Relaxed structures from a DFT study of Hf(OEt)4 adsorbed on Si(100)-(2×1), with one Cl on each dimer atom

They can include metastable forms and reference structures, such as a clean host or a free molecule. Learned potentials proposed many of the starting structures, and made any amorphous part.

A slab (C8Cl16H52HfO4Si112), relaxed in r2SCAN+rVV10 with the first 64 atoms held:
193
Lattice="15.3747 0 0 0 15.3747 0 0 0 35" pbc="T T F"
H 1.139 0 5.004
H 2.705 0 5.004
H 4.983 0 5.004
H 6.548 0 5.004
H 8.826 0 5.004
H 10.392 0 5.004
H 12.67 0 5.004
H 14.236 0 5.004
H 1.137 3.844 5
H 2.707 3.844 5
H 4.981 3.844 5
H 6.55 3.844 5
H 8.824 3.844 5
H 10.394 3.844 5
H 12.668 3.844 5
H 14.238 3.844 5
H 1.139 7.687 5.004
H 2.705 7.687 5.004
H 4.983 7.687 5.004
H 6.548 7.687 5.004
H 8.826 7.687 5.004
H 10.392 7.687 5.004
H 12.67 7.687 5.004
H 14.236 7.687 5.004
H 1.137 11.531 5
H 2.707 11.531 5
H 4.981 11.531 5
H 6.55 11.531 5
H 8.824 11.531 5
H 10.394 11.531 5
H 12.668 11.531 5
H 14.238 11.531 5
Si 0 0 5.927
Si 3.844 0 5.927
Si 7.687 0 5.927
Si 11.531 0 5.927
Si 0 3.844 5.927
Si 3.844 3.844 5.927
Si 7.687 3.844 5.927
Si 11.531 3.844 5.927
Si 0 7.687 5.927
Si 3.844 7.687 5.927
Si 7.687 7.687 5.927
Si 11.531 7.687 5.927
Si 0 11.531 5.927
Si 3.844 11.531 5.927
Si 7.687 11.531 5.927
Si 11.531 11.531 5.927
Si 0 1.922 7.286
Si 3.844 1.922 7.286
Si 7.687 1.922 7.286
Si 11.531 1.922 7.286
Si 0 5.766 7.286
Si 3.844 5.766 7.286
Si 7.687 5.766 7.286
Si 11.531 5.766 7.286
Si 0 9.609 7.286
Si 3.844 9.609 7.286
Si 7.687 9.609 7.286
Si 11.531 9.609 7.286
Si 0 13.453 7.286
Si 3.844 13.453 7.286
Si 7.687 13.453 7.286
Si 11.531 13.453 7.286
Si 1.922 1.953 8.642
Si 5.766 1.953 8.643
Si 9.609 1.954 8.644
Si 13.452 1.954 8.644
Si 1.922 5.735 8.643
Si 5.766 5.735 8.644
Si 9.609 5.734 8.644
Si 13.453 5.734 8.645
Si 1.921 9.64 8.641
Si 5.766 9.64 8.642
Si 9.61 9.638 8.644
Si 13.452 9.638 8.644
Si 1.922 13.422 8.643
Si 5.766 13.422 8.643
Si 9.61 13.423 8.644
Si 13.452 13.423 8.644
Si 1.921 0 9.922
Si 5.766 0 9.921
Si 9.611 0.002 9.925
Si 13.451 0.002 9.924
Si 1.92 7.689 9.921
Si 5.767 7.689 9.921
Si 9.609 7.686 9.926
Si 13.452 7.686 9.926
Si 1.921 3.843 10.078
Si 5.766 3.843 10.078
Si 9.609 3.843 10.081
Si 13.453 3.843 10.081
Si 1.921 11.53 10.076
Si 5.767 11.53 10.076
Si 9.61 11.53 10.078
Si 13.451 11.53 10.077
Si -0.001 0.002 11.243
Si 3.844 -0.001 11.242
Si 7.688 0.002 11.245
Si 0 7.686 11.247
Si 3.843 7.691 11.238
Si 7.687 7.686 11.247
Si 11.531 7.685 11.25
Si 11.531 0.003 11.251
Si 0.001 3.844 11.477
Si 3.844 3.842 11.473
Si 7.686 3.843 11.478
Si 11.531 3.844 11.48
Si 3.844 11.527 11.471
Si 7.688 11.529 11.474
Si 11.531 11.53 11.477
Si 15.373 11.527 11.472
Si 0.003 1.828 12.729
Si 3.845 1.825 12.724
Si 7.684 1.828 12.73
Si 11.53 1.831 12.737
Si 0.004 5.858 12.729
Si 3.843 5.863 12.711
Si 7.683 5.858 12.73
Si 11.53 5.857 12.735
Si 0.001 9.515 12.728
Si 3.843 9.516 12.724
Si 7.686 9.516 12.728
Si 11.531 9.515 12.73
Si 3.844 13.541 12.719
Si 7.689 13.545 12.721
Si 11.53 13.546 12.729
Si 15.37 13.544 12.717
Si 1.926 1.2 13.939
Si 5.762 1.203 13.944
Si 9.604 1.21 13.946
Si 13.457 1.209 13.944
Si 1.93 6.476 13.939
Si 5.756 6.477 13.938
Si 9.604 6.475 13.943
Si 13.457 6.476 13.943
Si 1.924 8.894 13.939
Si 5.763 8.895 13.938
Si 9.607 8.896 13.943
Si 13.454 8.896 13.942
Si 1.919 14.156 13.925
Si 5.767 14.157 13.932
Si 9.607 14.165 13.942
Si 13.454 14.164 13.941
Cl 1.951 1.889 15.878
Cl 5.739 1.909 15.878
Cl 9.585 1.91 15.886
Cl 13.478 1.909 15.884
Cl 1.976 5.76 15.861
Cl 5.705 5.768 15.862
Cl 9.589 5.77 15.88
Cl 13.47 5.771 15.88
Cl 1.925 9.593 15.876
Cl 5.762 9.592 15.876
Cl 9.607 9.599 15.879
Cl 13.454 9.599 15.878
Cl 1.898 13.43 15.854
Cl 5.784 13.415 15.855
Cl 9.606 13.462 15.878
Cl 13.456 13.461 15.877
H 3.791 15.204 17.28
H 0.394 3.905 17.38
H 7.152 3.971 17.518
C 0.752 3.896 18.417
O 2.157 3.894 18.415
C 3.959 15.267 18.361
O 5.337 3.956 18.46
C 6.742 3.961 18.536
H 4.994 14.952 18.546
H 0.52 1.767 18.659
O 3.809 1.224 18.767
H 6.964 1.83 18.787
H 3.128 13.324 18.776
H 0.398 4.823 18.886
H 1.963 14.654 18.885
H 7.069 4.887 19.024
C 0.189 2.689 19.143
H 14.471 2.705 19.136
C 2.993 14.36 19.094
Hf 3.752 3.086 19.172
C 7.27 2.753 19.287
H 8.362 2.77 19.333
H 0.524 2.675 20.183
H 3.157 14.415 20.171
H 6.886 2.738 20.31
O 3.721 3.25 21.083
H 4.436 0.878 22.111
H 2.671 0.992 22.089
C 3.674 2.869 22.43
C 3.575 1.363 22.576
H 4.573 3.241 22.936
H 2.812 3.353 22.905
H 3.543 1.078 23.63

A slab (C8Cl16H52HfO4Si112), relaxed in r2SCAN+rVV10 with the first 64 atoms held:
193
Lattice="15.3747 0 0 0 15.3747 0 0 0 35" pbc="T T F"
H 1.139 0 5.004
H 2.705 0 5.004
H 4.983 0 5.004
H 6.548 0 5.004
H 8.826 0 5.004
H 10.392 0 5.004
H 12.67 0 5.004
H 14.236 0 5.004
H 1.137 3.844 5
H 2.707 3.844 5
H 4.981 3.844 5
H 6.55 3.844 5
H 8.824 3.844 5
H 10.394 3.844 5
H 12.668 3.844 5
H 14.238 3.844 5
H 1.139 7.687 5.004
H 2.705 7.687 5.004
H 4.983 7.687 5.004
H 6.548 7.687 5.004
H 8.826 7.687 5.004
H 10.392 7.687 5.004
H 12.67 7.687 5.004
H 14.236 7.687 5.004
H 1.137 11.531 5
H 2.707 11.531 5
H 4.981 11.531 5
H 6.55 11.531 5
H 8.824 11.531 5
H 10.394 11.531 5
H 12.668 11.531 5
H 14.238 11.531 5
Si 0 0 5.927
Si 3.844 0 5.927
Si 7.687 0 5.927
Si 11.531 0 5.927
Si 0 3.844 5.927
Si 3.844 3.844 5.927
Si 7.687 3.844 5.927
Si 11.531 3.844 5.927
Si 0 7.687 5.927
Si 3.844 7.687 5.927
Si 7.687 7.687 5.927
Si 11.531 7.687 5.927
Si 0 11.531 5.927
Si 3.844 11.531 5.927
Si 7.687 11.531 5.927
Si 11.531 11.531 5.927
Si 0 1.922 7.286
Si 3.844 1.922 7.286
Si 7.687 1.922 7.286
Si 11.531 1.922 7.286
Si 0 5.766 7.286
Si 3.844 5.766 7.286
Si 7.687 5.766 7.286
Si 11.531 5.766 7.286
Si 0 9.609 7.286
Si 3.844 9.609 7.286
Si 7.687 9.609 7.286
Si 11.531 9.609 7.286
Si 0 13.453 7.286
Si 3.844 13.453 7.286
Si 7.687 13.453 7.286
Si 11.531 13.453 7.286
Si 1.922 1.952 8.643
Si 5.765 1.952 8.643
Si 9.609 1.952 8.643
Si 13.453 1.952 8.643
Si 1.922 5.736 8.644
Si 5.765 5.736 8.643
Si 9.609 5.736 8.643
Si 13.453 5.736 8.643
Si 1.922 9.641 8.644
Si 5.766 9.64 8.644
Si 9.609 9.64 8.644
Si 13.453 9.641 8.643
Si 1.922 13.422 8.644
Si 5.765 13.421 8.644
Si 9.609 13.421 8.644
Si 13.453 13.421 8.644
Si 1.922 0 9.925
Si 5.764 -0.001 9.923
Si 9.609 -0.001 9.922
Si 13.452 -0.001 9.923
Si 1.923 7.689 9.924
Si 5.766 7.688 9.924
Si 9.609 7.688 9.924
Si 13.454 7.689 9.922
Si 1.922 3.843 10.077
Si 5.765 3.844 10.076
Si 9.61 3.844 10.075
Si 13.454 3.844 10.075
Si 1.923 11.531 10.081
Si 5.768 11.531 10.082
Si 9.608 11.53 10.081
Si 13.451 11.531 10.081
Si -0.001 0 11.246
Si 3.844 0 11.248
Si 11.531 -0.001 11.245
Si 0 7.688 11.245
Si 3.845 7.689 11.246
Si 7.687 7.687 11.248
Si 11.532 7.689 11.244
Si 7.687 15.372 11.243
Si 0 3.844 11.474
Si 3.843 3.843 11.474
Si 7.687 3.844 11.47
Si 11.533 3.844 11.47
Si 0 11.531 11.476
Si 3.846 11.531 11.479
Si 7.689 11.53 11.483
Si 11.529 11.531 11.48
Si 3.845 1.83 12.729
Si 7.686 1.829 12.716
Si 11.531 1.831 12.722
Si 15.372 1.83 12.726
Si -0.001 5.858 12.725
Si 3.845 5.857 12.723
Si 7.689 5.855 12.724
Si 11.534 5.858 12.719
Si 0 9.517 12.728
Si 3.848 9.516 12.731
Si 7.689 9.512 12.735
Si 11.529 9.514 12.731
Si -0.001 13.546 12.728
Si 3.847 13.546 12.731
Si 7.689 13.548 12.732
Si 11.529 13.548 12.731
Si 1.92 1.208 13.937
Si 5.77 1.218 13.941
Si 9.607 1.225 13.935
Si 13.45 1.212 13.94
Si 1.923 6.479 13.933
Si 5.766 6.467 13.941
Si 9.614 6.461 13.94
Si 13.453 6.475 13.939
Si 1.923 8.897 13.939
Si 5.768 8.886 13.946
Si 9.611 8.883 13.946
Si 13.453 8.895 13.941
Si 1.922 14.164 13.94
Si 5.768 14.173 13.945
Si 9.609 14.179 13.945
Si 13.452 14.167 13.941
Cl 1.908 1.904 15.876
Cl 5.785 1.937 15.868
Cl 13.442 1.915 15.876
Cl 9.583 1.962 15.852
Cl 5.76 5.747 15.87
Cl 9.617 5.722 15.854
Cl 1.922 5.782 15.873
Cl 13.452 5.771 15.874
Cl 1.924 9.592 15.878
Cl 5.768 9.571 15.891
Cl 9.612 9.586 15.884
Cl 13.454 9.597 15.877
Cl 1.922 13.464 15.877
Cl 5.772 13.478 15.885
Cl 9.609 13.49 15.887
Cl 13.453 13.465 15.878
H 3.861 3.831 17.141
H 7.774 7.391 17.345
H 7.675 0.312 17.587
C 3.989 3.675 18.219
H 3.684 2.643 18.433
C 7.837 7.133 18.41
O 5.343 3.828 18.541
O 7.863 5.737 18.541
C 7.814 0.254 18.667
H 9.736 1.223 18.658
H 2.071 4.515 18.736
H 3.405 5.68 18.752
H 5.723 7.364 18.756
H 8.784 7.542 18.782
O 8.261 2.62 18.851
H 8.211 14.64 18.909
C 3.125 4.651 18.991
H 6.836 0.359 19.142
C 8.759 1.339 19.142
H 6.666 8.833 19.051
C 6.666 7.745 19.155
Hf 7.1 4.112 19.259
H 3.242 4.501 20.065
H 8.924 1.249 20.224
H 6.719 7.502 20.219
O 6.95 4.281 21.156
H 4.824 5.667 22.02
H 4.598 3.954 22.402
C 6.647 4.615 22.481
C 5.161 4.851 22.663
H 7.21 5.514 22.761
H 6.984 3.803 23.137
H 4.937 5.113 23.699

A slab (C8Cl16H52HfO4Si112), relaxed in r2SCAN+rVV10 with the first 64 atoms held:
193
Lattice="15.3747 0 0 0 15.3747 0 0 0 35" pbc="T T F"
H 1.139 0 5.004
H 2.705 0 5.004
H 4.983 0 5.004
H 6.548 0 5.004
H 8.826 0 5.004
H 10.392 0 5.004
H 12.67 0 5.004
H 14.236 0 5.004
H 1.137 3.844 5
H 2.707 3.844 5
H 4.981 3.844 5
H 6.55 3.844 5
H 8.824 3.844 5
H 10.394 3.844 5
H 12.668 3.844 5
H 14.238 3.844 5
H 1.139 7.687 5.004
H 2.705 7.687 5.004
H 4.983 7.687 5.004
H 6.548 7.687 5.004
H 8.826 7.687 5.004
H 10.392 7.687 5.004
H 12.67 7.687 5.004
H 14.236 7.687 5.004
H 1.137 11.531 5
H 2.707 11.531 5
H 4.981 11.531 5
H 6.55 11.531 5
H 8.824 11.531 5
H 10.394 11.531 5
H 12.668 11.531 5
H 14.238 11.531 5
Si 0 0 5.927
Si 3.844 0 5.927
Si 7.687 0 5.927
Si 11.531 0 5.927
Si 0 3.844 5.927
Si 3.844 3.844 5.927
Si 7.687 3.844 5.927
Si 11.531 3.844 5.927
Si 0 7.687 5.927
Si 3.844 7.687 5.927
Si 7.687 7.687 5.927
Si 11.531 7.687 5.927
Si 0 11.531 5.927
Si 3.844 11.531 5.927
Si 7.687 11.531 5.927
Si 11.531 11.531 5.927
Si 0 1.922 7.286
Si 3.844 1.922 7.286
Si 7.687 1.922 7.286
Si 11.531 1.922 7.286
Si 0 5.766 7.286
Si 3.844 5.766 7.286
Si 7.687 5.766 7.286
Si 11.531 5.766 7.286
Si 0 9.609 7.286
Si 3.844 9.609 7.286
Si 7.687 9.609 7.286
Si 11.531 9.609 7.286
Si 0 13.453 7.286
Si 3.844 13.453 7.286
Si 7.687 13.453 7.286
Si 11.531 13.453 7.286
Si 1.922 1.953 8.644
Si 5.765 1.955 8.642
Si 9.61 1.955 8.642
Si 13.453 1.953 8.644
Si 1.922 5.735 8.644
Si 5.766 5.736 8.644
Si 9.609 5.735 8.643
Si 13.453 5.735 8.644
Si 1.922 9.64 8.643
Si 5.765 9.64 8.643
Si 9.61 9.64 8.642
Si 13.453 9.64 8.644
Si 1.922 13.423 8.643
Si 5.765 13.423 8.643
Si 9.609 13.423 8.643
Si 13.453 13.423 8.644
Si 1.922 0 9.924
Si 5.764 0.003 9.92
Si 9.61 0.003 9.92
Si 13.453 0 9.924
Si 1.922 7.688 9.923
Si 5.766 7.688 9.923
Si 9.61 7.688 9.923
Si 13.453 7.688 9.925
Si 1.922 3.844 10.079
Si 5.766 3.845 10.079
Si 9.609 3.845 10.079
Si 13.452 3.844 10.079
Si 1.922 11.532 10.078
Si 5.765 11.531 10.076
Si 9.61 11.531 10.076
Si 13.453 11.531 10.078
Si 0 -0.001 11.248
Si 3.844 0.001 11.246
Si 7.687 0.006 11.238
Si 11.53 0.001 11.245
Si 0 7.688 11.247
Si 3.844 7.689 11.245
Si 7.688 7.69 11.245
Si 11.53 7.689 11.247
Si 0 3.844 11.476
Si 3.845 3.844 11.477
Si 7.688 3.844 11.478
Si 11.53 3.844 11.477
Si 0 11.532 11.476
Si 3.843 11.532 11.474
Si 7.688 11.532 11.469
Si 11.532 11.532 11.474
Si 0 1.829 12.728
Si 3.846 1.829 12.729
Si 7.687 1.828 12.728
Si 11.529 1.829 12.728
Si 0 5.859 12.728
Si 3.844 5.86 12.725
Si 7.689 5.861 12.727
Si 11.529 5.86 12.729
Si 0.001 9.518 12.728
Si 3.845 9.518 12.727
Si 7.689 9.52 12.724
Si 11.53 9.518 12.728
Si 0 13.545 12.731
Si 3.846 13.546 12.726
Si 11.529 13.546 12.724
Si 7.687 13.55 12.708
Si 1.923 1.21 13.94
Si 5.767 1.202 13.941
Si 9.608 1.202 13.941
Si 13.452 1.21 13.939
Si 1.923 6.479 13.94
Si 5.766 6.484 13.936
Si 9.609 6.485 13.942
Si 13.452 6.479 13.941
Si 1.923 8.898 13.94
Si 5.768 8.904 13.941
Si 9.608 8.905 13.944
Si 13.453 8.898 13.94
Si 1.925 14.166 13.939
Si 5.773 14.157 13.936
Si 9.602 14.157 13.934
Si 13.449 14.166 13.938
Cl 1.923 1.911 15.877
Cl 5.766 1.9 15.879
Cl 9.609 1.899 15.879
Cl 13.452 1.911 15.876
Cl 1.926 5.779 15.877
Cl 5.76 5.778 15.872
Cl 9.607 5.778 15.879
Cl 13.452 5.778 15.877
Cl 1.927 9.599 15.877
Cl 5.777 9.616 15.873
Cl 9.598 9.615 15.875
Cl 13.451 9.601 15.876
Cl 5.812 13.428 15.856
Cl 9.559 13.427 15.852
Cl 1.939 13.464 15.877
Cl 13.435 13.466 15.876
H 3.92 11.451 17.331
H 11.477 11.469 17.329
H 7.669 7.863 17.358
C 7.661 8.017 18.443
C 3.789 11.537 18.41
C 11.604 11.577 18.407
H 4.64 13.511 18.529
H 10.765 13.558 18.484
H 5.515 7.904 18.599
H 2.765 11.863 18.607
H 12.63 11.901 18.602
O 7.763 9.388 18.711
O 9.288 12.167 18.724
H 8.545 7.508 18.847
O 6.106 12.107 18.754
H 6.343 6.36 18.855
H 3.929 10.548 18.852
H 11.458 10.597 18.867
C 6.396 7.435 19.041
C 4.785 12.524 18.986
C 10.611 12.58 18.958
Hf 7.72 11.203 19.325
H 10.768 12.716 20.036
H 6.375 7.599 20.12
H 4.621 12.641 20.065
O 7.75 11.184 21.235
H 8.236 8.699 22.092
H 6.518 9.054 22.33
C 7.815 10.758 22.568
C 7.525 9.275 22.688
H 8.813 10.983 22.964
H 7.094 11.335 23.158
H 7.601 8.951 23.728

A slab (C8Cl16H52HfO4Si112), relaxed in r2SCAN+rVV10 with the first 64 atoms held:
193
Lattice="15.3747 0 0 0 15.3747 0 0 0 35" pbc="T T F"
H 1.139 0 5.004
H 2.705 0 5.004
H 4.983 0 5.004
H 6.548 0 5.004
H 8.826 0 5.004
H 10.392 0 5.004
H 12.67 0 5.004
H 14.236 0 5.004
H 1.137 3.844 5
H 2.707 3.844 5
H 4.981 3.844 5
H 6.55 3.844 5
H 8.824 3.844 5
H 10.394 3.844 5
H 12.668 3.844 5
H 14.238 3.844 5
H 1.139 7.687 5.004
H 2.705 7.687 5.004
H 4.983 7.687 5.004
H 6.548 7.687 5.004
H 8.826 7.687 5.004
H 10.392 7.687 5.004
H 12.67 7.687 5.004
H 14.236 7.687 5.004
H 1.137 11.531 5
H 2.707 11.531 5
H 4.981 11.531 5
H 6.55 11.531 5
H 8.824 11.531 5
H 10.394 11.531 5
H 12.668 11.531 5
H 14.238 11.531 5
Si 0 0 5.927
Si 3.844 0 5.927
Si 7.687 0 5.927
Si 11.531 0 5.927
Si 0 3.844 5.927
Si 3.844 3.844 5.927
Si 7.687 3.844 5.927
Si 11.531 3.844 5.927
Si 0 7.687 5.927
Si 3.844 7.687 5.927
Si 7.687 7.687 5.927
Si 11.531 7.687 5.927
Si 0 11.531 5.927
Si 3.844 11.531 5.927
Si 7.687 11.531 5.927
Si 11.531 11.531 5.927
Si 0 1.922 7.286
Si 3.844 1.922 7.286
Si 7.687 1.922 7.286
Si 11.531 1.922 7.286
Si 0 5.766 7.286
Si 3.844 5.766 7.286
Si 7.687 5.766 7.286
Si 11.531 5.766 7.286
Si 0 9.609 7.286
Si 3.844 9.609 7.286
Si 7.687 9.609 7.286
Si 11.531 9.609 7.286
Si 0 13.453 7.286
Si 3.844 13.453 7.286
Si 7.687 13.453 7.286
Si 11.531 13.453 7.286
Si 1.922 1.952 8.642
Si 5.766 1.951 8.643
Si 9.609 1.952 8.643
Si 13.452 1.951 8.642
Si 1.922 5.736 8.642
Si 5.766 5.736 8.643
Si 9.609 5.736 8.643
Si 13.452 5.736 8.642
Si 1.922 9.641 8.644
Si 5.766 9.642 8.644
Si 9.609 9.64 8.644
Si 13.453 9.642 8.643
Si 1.922 13.421 8.644
Si 5.765 13.421 8.645
Si 9.609 13.421 8.644
Si 13.453 13.421 8.643
Si 1.922 -0.001 9.923
Si 5.765 -0.001 9.924
Si 9.608 -0.001 9.924
Si 1.923 7.689 9.923
Si 5.766 7.689 9.923
Si 9.608 7.688 9.925
Si 13.453 7.69 9.921
Si 13.451 15.373 9.921
Si 1.922 3.844 10.074
Si 5.767 3.843 10.075
Si 9.609 3.844 10.076
Si 13.45 3.843 10.073
Si 1.923 11.531 10.082
Si 5.763 11.531 10.082
Si 9.607 11.531 10.081
Si 13.455 11.531 10.081
Si 3.844 0 11.246
Si 7.686 -0.001 11.247
Si 11.53 -0.001 11.245
Si -0.001 7.69 11.243
Si 3.846 7.689 11.246
Si 7.685 7.688 11.248
Si 11.533 7.689 11.245
Si 15.373 15.372 11.242
Si 3.845 3.843 11.468
Si 7.688 3.844 11.473
Si 11.531 3.844 11.472
Si 15.371 3.843 11.466
Si 0.002 11.53 11.481
Si 3.842 11.531 11.485
Si 7.684 11.532 11.48
Si 11.531 11.532 11.476
Si 3.841 1.832 12.721
Si 7.686 1.831 12.724
Si 11.531 1.83 12.724
Si 15.37 1.83 12.715
Si 3.846 5.855 12.718
Si 7.685 5.857 12.728
Si 11.534 5.858 12.723
Si 15.37 5.856 12.714
Si 0.003 9.514 12.733
Si 3.841 9.512 12.736
Si 7.683 9.516 12.731
Si 11.533 9.517 12.727
Si 0.001 13.548 12.73
Si 7.682 13.547 12.733
Si 11.531 13.546 12.727
Si 3.841 13.55 12.735
Si 1.915 1.228 13.935
Si 5.762 1.224 13.94
Si 9.609 1.209 13.935
Si 13.453 1.213 13.937
Si 1.919 6.454 13.927
Si 5.762 6.467 13.947
Si 9.611 6.481 13.93
Si 13.455 6.475 13.938
Si 1.921 8.874 13.948
Si 5.764 8.887 13.947
Si 9.609 8.899 13.937
Si 13.453 8.894 13.941
Si 1.92 14.181 13.944
Si 5.762 14.179 13.948
Si 9.608 14.166 13.939
Si 13.452 14.168 13.94
Cl 1.912 1.97 15.847
Cl 1.93 5.697 15.835
Cl 9.614 1.908 15.874
Cl 13.457 1.918 15.871
Cl 5.77 1.95 15.866
Cl 5.757 5.749 15.877
Cl 9.62 5.793 15.872
Cl 13.465 5.774 15.874
Cl 1.922 9.543 15.898
Cl 5.761 9.582 15.888
Cl 9.609 9.593 15.876
Cl 13.453 9.593 15.878
Cl 1.919 13.483 15.884
Cl 5.758 13.498 15.894
Cl 9.608 13.466 15.876
Cl 13.452 13.466 15.876
H 7.84 3.921 17.259
H 3.664 0.408 17.453
H 3.637 7.096 17.686
C 7.649 3.876 18.338
C 3.638 0.717 18.505
O 6.27 3.755 18.545
H 1.306 6.805 18.545
O 3.568 2.119 18.568
O 3.51 5.287 18.633
H 7.734 6.011 18.61
H 8.149 2.976 18.718
C 3.453 6.693 18.69
H 5.773 0.571 18.768
H 2.722 0.298 18.941
H 9.278 5.187 18.877
C 8.198 5.112 19.021
C 4.86 0.18 19.226
Hf 4.473 3.71 19.209
C 2.104 7.16 19.198
H 2.065 8.252 19.227
H 4.895 14.464 19.172
H 4.252 7.075 19.341
H 7.996 5.074 20.093
H 1.922 6.78 20.205
H 4.846 0.471 20.279
O 4.548 3.698 21.121
H 2.546 5.022 22.322
H 3.984 6.052 22.255
C 4.409 3.953 22.49
C 3.545 5.175 22.734
H 5.404 4.098 22.928
H 3.966 3.074 22.973
H 3.453 5.376 23.803

A slab (C8Cl16H52HfO4Si112), relaxed in r2SCAN+rVV10 with the first 64 atoms held:
193
Lattice="15.3747 0 0 0 15.3747 0 0 0 35" pbc="T T F"
H 1.139 0 5.004
H 2.705 0 5.004
H 4.983 0 5.004
H 6.548 0 5.004
H 8.826 0 5.004
H 10.392 0 5.004
H 12.67 0 5.004
H 14.236 0 5.004
H 1.137 3.844 5
H 2.707 3.844 5
H 4.981 3.844 5
H 6.55 3.844 5
H 8.824 3.844 5
H 10.394 3.844 5
H 12.668 3.844 5
H 14.238 3.844 5
H 1.139 7.687 5.004
H 2.705 7.687 5.004
H 4.983 7.687 5.004
H 6.548 7.687 5.004
H 8.826 7.687 5.004
H 10.392 7.687 5.004
H 12.67 7.687 5.004
H 14.236 7.687 5.004
H 1.137 11.531 5
H 2.707 11.531 5
H 4.981 11.531 5
H 6.55 11.531 5
H 8.824 11.531 5
H 10.394 11.531 5
H 12.668 11.531 5
H 14.238 11.531 5
Si 0 0 5.927
Si 3.844 0 5.927
Si 7.687 0 5.927
Si 11.531 0 5.927
Si 0 3.844 5.927
Si 3.844 3.844 5.927
Si 7.687 3.844 5.927
Si 11.531 3.844 5.927
Si 0 7.687 5.927
Si 3.844 7.687 5.927
Si 7.687 7.687 5.927
Si 11.531 7.687 5.927
Si 0 11.531 5.927
Si 3.844 11.531 5.927
Si 7.687 11.531 5.927
Si 11.531 11.531 5.927
Si 0 1.922 7.286
Si 3.844 1.922 7.286
Si 7.687 1.922 7.286
Si 11.531 1.922 7.286
Si 0 5.766 7.286
Si 3.844 5.766 7.286
Si 7.687 5.766 7.286
Si 11.531 5.766 7.286
Si 0 9.609 7.286
Si 3.844 9.609 7.286
Si 7.687 9.609 7.286
Si 11.531 9.609 7.286
Si 0 13.453 7.286
Si 3.844 13.453 7.286
Si 7.687 13.453 7.286
Si 11.531 13.453 7.286
Si 1.921 1.958 8.647
Si 5.766 1.959 8.647
Si 9.607 1.957 8.644
Si 13.455 1.957 8.645
Si 9.604 5.731 8.645
Si 13.458 5.731 8.646
Si 1.92 9.628 8.638
Si 5.768 9.628 8.638
Si 9.612 9.637 8.637
Si 13.45 9.637 8.636
Si 1.918 13.431 8.642
Si 5.77 13.431 8.642
Si 9.604 13.429 8.642
Si 13.458 13.43 8.642
Si 1.922 5.729 8.65
Si 5.765 5.729 8.651
Si 1.921 0.009 9.927
Si 5.766 0.009 9.928
Si 9.591 0.007 9.927
Si 13.475 0.008 9.929
Si 1.929 7.681 9.931
Si 5.758 7.681 9.93
Si 9.608 7.687 9.919
Si 13.453 7.688 9.918
Si 1.934 3.84 10.099
Si 5.75 3.84 10.1
Si 9.588 3.842 10.089
Si 13.476 3.842 10.091
Si 1.91 11.526 10.051
Si 5.778 11.526 10.051
Si 9.62 11.53 10.061
Si 13.442 11.532 10.06
Si 3.844 0.019 11.241
Si 7.689 7.689 11.24
Si 11.531 7.687 11.239
Si 15.371 7.69 11.239
Si 11.533 15.354 11.213
Si 0.015 0.033 11.282
Si 7.676 0.03 11.277
Si 3.844 7.661 11.269
Si 3.845 11.507 11.412
Si 7.704 11.525 11.444
Si 15.357 11.528 11.443
Si 0.023 3.833 11.517
Si 3.841 3.839 11.526
Si 7.665 3.834 11.512
Si 11.532 3.862 11.45
Si 11.531 11.529 11.471
Si 11.534 1.827 12.643
Si 3.842 13.507 12.631
Si 0.006 5.873 12.732
Si 7.68 5.871 12.733
Si 11.532 5.863 12.724
Si 3.845 9.532 12.693
Si 7.696 9.528 12.709
Si 11.532 9.516 12.721
Si 15.363 9.532 12.705
Si 7.708 13.53 12.695
Si 11.533 13.544 12.727
Si 15.356 13.53 12.696
Si 0.057 1.833 12.835
Si 3.835 1.809 12.796
Si 7.638 1.834 12.825
Si 3.839 5.857 12.806
Si 9.65 1.229 13.902
Si 13.418 1.231 13.907
Si 9.61 6.482 13.935
Si 13.453 6.483 13.938
Si 5.765 8.945 13.913
Si 9.609 8.902 13.933
Si 13.454 8.903 13.933
Si 1.92 8.954 13.906
Si 1.933 14.056 13.87
Si 5.755 14.058 13.864
Si 9.609 14.182 13.93
Si 13.455 14.182 13.932
Si 1.991 1.079 14.047
Si 5.696 1.082 14.015
Si 5.785 6.541 13.961
Si 1.896 6.554 13.962
Cl 3.805 3.728 14.935
H 0.202 0.533 15.719
H 7.501 0.579 15.698
O 2.116 1.344 15.723
O 5.579 1.359 15.697
Cl 1.977 13.178 15.74
Cl 9.888 1.984 15.816
Cl 13.188 1.99 15.817
Cl 1.928 9.657 15.841
Cl 5.76 9.65 15.848
Cl 5.722 13.213 15.75
Cl 9.638 5.778 15.875
Cl 13.422 5.779 15.874
Cl 9.606 9.618 15.866
Cl 13.455 9.621 15.865
Cl 9.582 13.528 15.891
Cl 13.479 13.522 15.891
Cl 5.958 6.046 15.952
Cl 1.72 6.089 15.951
C 0.808 1.148 16.394
C 6.895 1.204 16.362
H 7.322 2.205 16.391
H 0.366 2.14 16.456
Hf 3.911 2.32 17.028
C 0.858 0.479 17.738
C 6.863 0.569 17.722
H 1.368 14.897 17.692
H 6.369 14.976 17.702
O 5.296 3.303 17.868
H 15.193 0.303 18.028
H 7.906 0.416 18.014
O 3.846 0.713 18.063
Cl 2.237 3.575 18.18
H 1.32 1.112 18.49
H 6.389 1.211 18.458
H 6.73 4.595 18.528
H 4.741 13.57 18.51
H 2.979 13.576 18.566
C 5.728 4.253 18.814
H 5.054 5.116 18.769
C 3.879 13.896 19.092
C 3.89 0.024 19.287
H 4.79 0.327 19.838
H 3.028 0.334 19.891
H 3.908 13.395 20.061
C 5.737 3.664 20.209
H 6.426 2.82 20.274
H 4.736 3.322 20.478
H 6.051 4.416 20.935
